Relaxed surfaces of GeBe4S6 (I-42d)

Miller indices refer to the conventional cell with roughly a = 5.0 Å, c = 29.1 Å. A slab's termination, or an adsorbate's site, needn't be the most stable one. Unless it was free, the lattice is the bulk crystal's, which may come from another functional.

A (105) slab (24 Be, 6 Ge and 36 S atoms), relaxed in r2SCAN with the first 24 atoms held:
66
Lattice="4.9404 0 0 -2.4702 19.1987 0 0 0 25.0796" pbc="T T F"
S 3.756 5.771 10.565
S 3.764 2.299 10.732
Be 0 0.549 10.941
S 1.235 18.023 11.137
Be 2.47 16.315 11.283
S 1.177 14.645 11.427
Ge 2.47 12.842 11.591
S 1.185 11.034 11.761
Be 2.47 9.354 11.886
S 1.211 7.645 12.064
Be 2.47 5.937 12.242
S 1.185 4.257 12.367
Ge 2.47 2.448 12.537
S 1.177 0.645 12.701
Be 0 18.175 12.845
S -1.235 16.466 12.991
Be 0 14.742 13.187
S -1.177 12.991 13.396
S -1.185 9.52 13.563
Be 0 7.781 13.791
S 3.73 6.056 13.955
Be 0 4.332 14.119
S 3.756 2.592 14.347
S 1.293 18.32 14.515
S 3.761 5.426 6.911
S 3.709 1.965 7.302
S 1.427 14.15 7.477
Be -0.29 3.75 7.598
S 1.119 17.779 7.578
Ge 2.514 15.992 7.84
Be 4.647 0.324 7.911
S 1.191 10.826 8.199
Be 2.231 12.542 8.438
S 1.169 7.464 8.519
Ge 2.539 5.669 8.684
S 1.247 3.83 8.918
Be 2.197 9.196 8.857
Be 2.505 2.153 9.018
S 1.257 0.408 9.206
Be -0.012 17.876 9.43
S -1.142 16.131 9.652
S -1.164 12.726 9.76
Be 0.028 10.963 9.963
S -1.187 9.235 10.162
Be 0.005 7.471 10.337
Be 2.468 16.62 14.743
S 1.273 14.866 14.89
Be 2.49 13.133 15.129
S 1.242 11.467 15.189
Ge 2.514 9.616 15.464
S 1.169 7.839 15.576
Be 2.521 6.197 15.743
S 1.244 4.455 15.833
S 1.233 1.06 16.136
Be 2.483 2.76 16.081
Be -0.254 14.948 16.21
Ge 0.053 18.448 16.399
Be -0.295 11.541 16.512
S -1.31 16.652 16.536
S -1.225 13.323 16.807
Be -0.325 4.573 17.145
S -1.187 9.889 17.212
S 3.699 6.289 17.395
Be 4.643 1.134 17.48
S 3.7 2.888 17.766
S 1.292 18.638 18.156

A (110) slab (24 Be, 6 Ge and 36 S atoms), relaxed in r2SCAN:
66
Lattice="6.9867 0 0 -3.4934 14.6985 0 0 0 22.7871" pbc="T T F"
S 3.504 1.602 6.449
S -0.009 1.271 6.936
S 3.478 11.111 6.932
S 0.082 5.999 6.998
S 3.406 6.021 6.984
S 0.012 11.127 6.987
Be 1.882 2.227 7.3
Be 5.102 2.263 7.325
Ge 5.237 6.949 7.445
Be -1.769 12.01 7.444
Be 1.765 12.045 7.434
S 1.752 8.663 8.589
Be 3.471 4.873 8.745
S -1.747 8.738 8.693
Be 0.047 9.891 8.668
Be 3.449 9.908 8.658
Ge 0 0.038 8.799
S 1.762 3.65 8.786
S 5.222 3.665 8.848
Be 0.021 4.849 8.755
S -1.623 13.537 8.794
S 1.623 13.536 8.815
Ge 1.747 7.393 10.43
S 3.494 1.311 10.521
S -0.063 6.09 10.485
S 3.557 6.092 10.489
S -0.016 11.057 10.475
S 3.512 11.082 10.486
Be -1.729 12.294 10.534
Be 1.731 12.275 10.543
S 0.006 1.296 10.642
Be 1.747 2.503 10.579
Be 5.242 2.497 10.598
S -1.74 8.645 12.145
Be 3.478 4.926 12.244
Be 3.496 9.846 12.189
Be 0 9.852 12.208
S 1.731 3.708 12.312
S 5.258 3.733 12.301
Be 0.017 4.945 12.253
S 1.747 8.66 12.266
S -1.809 13.439 12.302
S 1.81 13.442 12.298
Ge 3.493 0.043 12.357
S 3.476 11.014 13.94
S 0.124 6.188 13.993
S 3.369 6.187 13.972
Ge -1.747 7.387 13.988
S 0.015 10.999 14.001
Be -1.725 12.198 14.032
Be 1.725 12.222 14.042
S -0.001 1.388 14.094
Be 1.794 2.542 14.119
Be 5.196 2.559 14.129
S 3.498 1.314 14.199
Be -0.023 4.661 15.343
Ge 3.49 14.299 15.342
Be 3.512 4.696 15.353
Be 0.135 9.576 15.487
Be 3.355 9.613 15.462
S 1.759 3.778 15.8
S -1.665 13.348 15.789
S 1.659 13.37 15.803
S 5.225 3.762 15.855
S -1.756 8.621 15.851
S 1.758 8.951 16.338

A (103) slab (24 Be, 6 Ge and 36 S atoms), relaxed in r2SCAN with the first 27 atoms held:
66
Lattice="4.9404 0 0 -2.4702 16.4609 0 0 0 27.7672" pbc="T T F"
Be 2.47 8.685 11.361
Be 0 14.228 11.389
S 3.764 1.554 11.859
S 1.211 7.063 11.927
S -1.177 12.573 11.994
Be 2.47 5.442 12.492
Be 2.47 16.36 12.464
S 1.185 3.835 13
S -1.185 9.232 12.955
S 1.235 14.727 13.052
Ge 2.47 2.114 13.581
Be 0 7.592 13.576
Be 2.47 13.097 13.586
S 3.73 5.951 14.133
S 1.177 11.506 14.11
S 1.177 0.397 14.155
Be 0 4.311 14.689
Ge 2.47 9.789 14.684
Be 0 15.266 14.679
S -1.235 13.637 15.214
S 3.756 2.67 15.31
S 1.185 8.068 15.265
Be 2.47 6.461 15.773
Be 0 12.004 15.801
S 1.211 4.839 16.338
S 1.293 15.791 16.271
S -1.177 10.348 16.406
S 3.734 3.707 7.381
S 1.175 9.11 7.413
Be -0.287 2.253 8.442
Be 2.098 7.621 8.382
S -1.234 11.424 8.381
S 1.086 5.928 8.499
S 3.689 0.486 8.56
Be 2.362 9.965 8.743
Be -0.042 9.781 8.976
Ge 2.523 4.284 9.076
Be 2.191 15.54 9.543
S 3.662 8.147 9.645
S 1.092 13.814 9.565
S 1.224 2.604 9.75
Be 2.518 1.023 10.241
Ge 2.546 12.215 10.209
Be 0.045 6.406 10.301
S 1.273 10.298 10.592
S -1.212 15.854 10.797
S 3.717 4.896 10.868
Be 2.456 14.189 16.899
Be 2.488 3.269 16.985
S 1.241 1.596 17.423
S 3.7 6.977 17.357
S 1.266 12.513 17.425
Be -0.011 5.358 18.038
Be 2.468 10.87 18.079
Ge 0.052 16.353 18.091
S 3.74 3.721 18.537
S 1.231 9.277 18.499
S -1.308 14.62 18.614
Be 4.644 1.958 18.729
Be -0.264 12.877 18.702
Ge 2.421 7.444 19.175
S 1.097 5.828 19.732
Be -0.326 9.602 19.742
S -1.236 11.432 19.652
S 3.773 0.434 19.753
S -1.213 8.136 20.784

A (106) slab (48 Be, 12 Ge and 72 S atoms), relaxed in r2SCAN with the first 66 atoms held:
132
Lattice="4.9404 0 0 0 41.7473 0 0 0 24.4843" pbc="T T F"
S 1.293 6.771 10.434
S 1.285 17.213 10.429
Be 2.47 1.559 10.513
S 1.235 3.274 10.523
Be 2.47 5.009 10.483
Be 2.47 11.996 10.513
S 1.26 13.728 10.506
Be 2.47 15.46 10.498
Be 2.47 22.447 10.528
S 1.235 24.182 10.488
Be 2.47 25.897 10.498
S 1.177 27.573 10.505
Ge 2.47 29.383 10.506
S 1.185 31.2 10.5
Be 2.47 32.884 10.528
S 1.211 34.602 10.506
Be 2.47 36.319 10.483
S 1.185 38.004 10.511
Ge 2.47 39.82 10.506
S 1.177 41.631 10.506
S 1.285 10.243 10.582
S 1.293 20.685 10.577
S 3.705 1.555 12.228
Be 0 3.27 12.238
S 3.647 4.945 12.245
Ge 0 6.756 12.245
S 3.655 8.572 12.239
S 3.681 11.974 12.245
Be 0 13.692 12.223
Ge 0 17.193 12.245
S 3.647 19.003 12.245
Be 0 24.129 12.223
S 3.764 25.89 12.174
S 3.73 32.848 12.245
Be 0 34.58 12.238
S 3.756 36.333 12.168
Be 0 10.257 12.267
S 3.655 15.376 12.25
Be 0 20.679 12.252
S 3.705 22.394 12.262
S 3.756 29.363 12.322
Be 0 31.116 12.252
S 3.764 39.805 12.316
Be 0 41.567 12.267
S 1.293 3.263 13.913
S 1.285 13.705 13.908
Be 2.47 1.501 13.962
Be 2.47 8.488 13.992
S 1.26 10.22 13.984
Be 2.47 11.952 13.977
Be 2.47 18.939 14.006
S 1.235 20.674 13.967
Be 2.47 22.389 13.977
S 1.177 24.065 13.984
Ge 2.47 25.875 13.984
S 1.185 27.692 13.979
Be 2.47 29.376 14.006
S 1.211 31.094 13.984
Be 2.47 32.811 13.962
S 1.185 34.496 13.99
Ge 2.47 36.312 13.984
S 1.177 38.123 13.984
Be 2.47 39.798 13.992
S 1.235 41.513 14.002
S 1.285 6.735 14.061
S 1.293 17.178 14.055
S 1.278 10.197 6.913
S 1.28 20.706 6.924
S 1.113 3.359 7.007
S 1.231 6.736 7
S 1.228 17.236 6.998
S 1.227 13.814 7.058
Ge 1.938 1.222 7.409
Be 2.167 18.959 7.445
Be 2.155 5.047 7.478
Be 2.167 8.487 7.46
Be 2.143 15.501 7.464
Be 0.012 6.795 8.695
Ge 0.042 10.323 8.681
S 3.638 12.1 8.728
Be 0.05 13.754 8.712
Be 0.011 17.21 8.688
Ge 0.048 20.738 8.698
S 3.614 22.537 8.717
S 3.68 29.34 8.699
S 3.649 36.326 8.741
S 3.692 39.782 8.701
S 3.721 1.576 8.807
Be 4.861 3.322 8.775
S 3.705 5.059 8.778
S 3.706 8.452 8.785
S 3.713 15.496 8.78
S 3.699 18.908 8.786
S 3.657 25.881 8.761
S 3.636 32.918 8.839
Be 4.65 24.216 9.169
Be 4.586 27.634 9.178
Be 4.572 34.599 9.207
Be 4.589 38.042 9.179
Be 4.647 10.139 15.298
Be 4.587 38.06 15.312
Be 4.629 41.48 15.312
Be 4.677 6.776 15.399
S 3.79 22.441 15.613
Ge 4.932 3.267 15.702
S 3.713 15.5 15.723
S 3.725 18.939 15.748
Be 4.927 20.688 15.687
S 3.87 29.315 15.692
Be 0.018 31.131 15.696
S 3.574 1.444 15.816
S 3.629 8.458 15.784
S 3.632 11.833 15.794
Ge 0.062 13.646 15.784
Be 0.032 17.184 15.778
S 3.788 25.847 15.828
Be 0.081 27.594 15.784
S 3.675 36.354 15.803
S 3.652 39.823 15.756
S 3.293 32.469 16.019
S 3.872 5.087 16.217
Be 2.304 29.368 16.935
Be 2.172 15.467 17.043
Be 2.172 18.923 17.047
S 1.778 31.359 17.085
Be 2.254 25.98 17.173
S 1.238 17.223 17.5
S 1.12 20.636 17.532
Ge 2.524 22.456 17.458
S 1.264 27.726 17.543
S 1.282 13.732 17.573
S 1.409 24.281 17.921
